Relaxed surfaces of TiHfN2 (R-3m)

Miller indices refer to the conventional cell with roughly a = 3.1 Å, c = 15.2 Å. A slab's termination, or an adsorbate's site, needn't be the most stable one. Unless it was free, the lattice is the bulk crystal's, which may come from another functional.

A (10-14) slab (4 Hf, 8 N and 4 Ti atoms), relaxed in RPBE:
16
Lattice="3.1522 0 0 0 6.2553 0 0 0 21.7075" pbc="T T F"
N 0 3.131 7.482
N 0 6.207 7.462
Hf 1.576 1.517 7.585
Ti 1.576 4.719 7.694
N 1.576 1.519 9.705
N 1.576 4.721 9.718
Ti 0 6.221 9.728
Hf 0 3.124 9.779
Hf 1.576 4.72 11.929
N 0 0.07 12.002
Ti 1.576 1.623 11.98
N 0 3.123 11.99
Ti 0 3.124 14.014
Hf 0 0.071 14.123
N 1.576 1.637 14.245
N 1.576 4.713 14.226

A (10-14) slab with H added as an adsorbate (1 H, 8 Hf, 16 N and 8 Ti atoms), relaxed in RPBE with the first 16 atoms held:
33
Lattice="-6.3044 0 0 -3.1522 -6.2553 0 0 0 21.7075" pbc="T T F"
N -6.304 -3.124 6.232
N -3.152 -3.124 6.232
N -6.304 -0.049 6.212
N -3.152 -0.049 6.212
Hf -7.881 -4.738 6.335
Hf -4.728 -4.738 6.335
Ti -4.728 -1.536 6.444
Ti -1.576 -1.536 6.444
N -7.881 -4.736 8.455
N -4.728 -4.736 8.455
Hf -6.304 -3.131 8.529
Hf -3.152 -3.131 8.529
N -4.728 -1.534 8.468
N -1.576 -1.534 8.468
Ti -6.304 -0.034 8.478
Ti -3.152 -0.034 8.478
N -3.152 -6.198 10.714
Ti -7.955 -4.674 10.713
Ti -4.655 -4.675 10.712
N -3.152 -3.117 10.745
Hf -4.749 -1.513 10.686
Hf -1.555 -1.514 10.688
N -6.304 -6.187 10.757
N -6.304 -3.159 10.76
Ti -3.157 -3.156 12.756
Ti -6.298 -3.124 12.756
Hf -6.305 -6.192 12.877
N -7.88 -4.63 12.931
N -4.729 -4.632 12.932
N -4.724 -1.564 12.942
N -1.58 -1.564 12.942
Hf -3.152 -6.221 13.16
H -3.152 -6.196 15.055

A (10-14) slab with H added as an adsorbate (1 H, 8 Hf, 16 N and 8 Ti atoms), relaxed in RPBE with the first 16 atoms held:
33
Lattice="-6.3044 0 0 -3.1522 -6.2553 0 0 0 21.7075" pbc="T T F"
N -6.304 -3.124 6.232
N -3.152 -3.124 6.232
N -6.304 -0.049 6.212
N -3.152 -0.049 6.212
Hf -7.881 -4.738 6.335
Hf -4.728 -4.738 6.335
Ti -4.728 -1.536 6.444
Ti -1.576 -1.536 6.444
N -7.881 -4.736 8.455
N -4.728 -4.736 8.455
Hf -6.304 -3.131 8.529
Hf -3.152 -3.131 8.529
N -4.728 -1.534 8.468
N -1.576 -1.534 8.468
Ti -6.304 -0.034 8.478
Ti -3.152 -0.034 8.478
Ti -7.881 -4.689 10.671
Ti -4.728 -4.672 10.749
N -6.309 -3.144 10.739
N -3.148 -3.144 10.739
Hf -4.728 -1.515 10.67
Hf -1.576 -1.513 10.707
N -6.304 -6.198 10.804
N -3.152 -6.198 10.804
Ti -6.272 -3.152 12.738
Ti -3.184 -3.152 12.738
N -7.881 -4.565 12.788
N -4.728 -1.661 12.855
Hf -9.408 -6.209 13.026
Hf -6.354 -6.209 13.026
N -4.728 -4.659 13.018
N -1.576 -1.547 12.982
H -7.881 -6.192 14.581
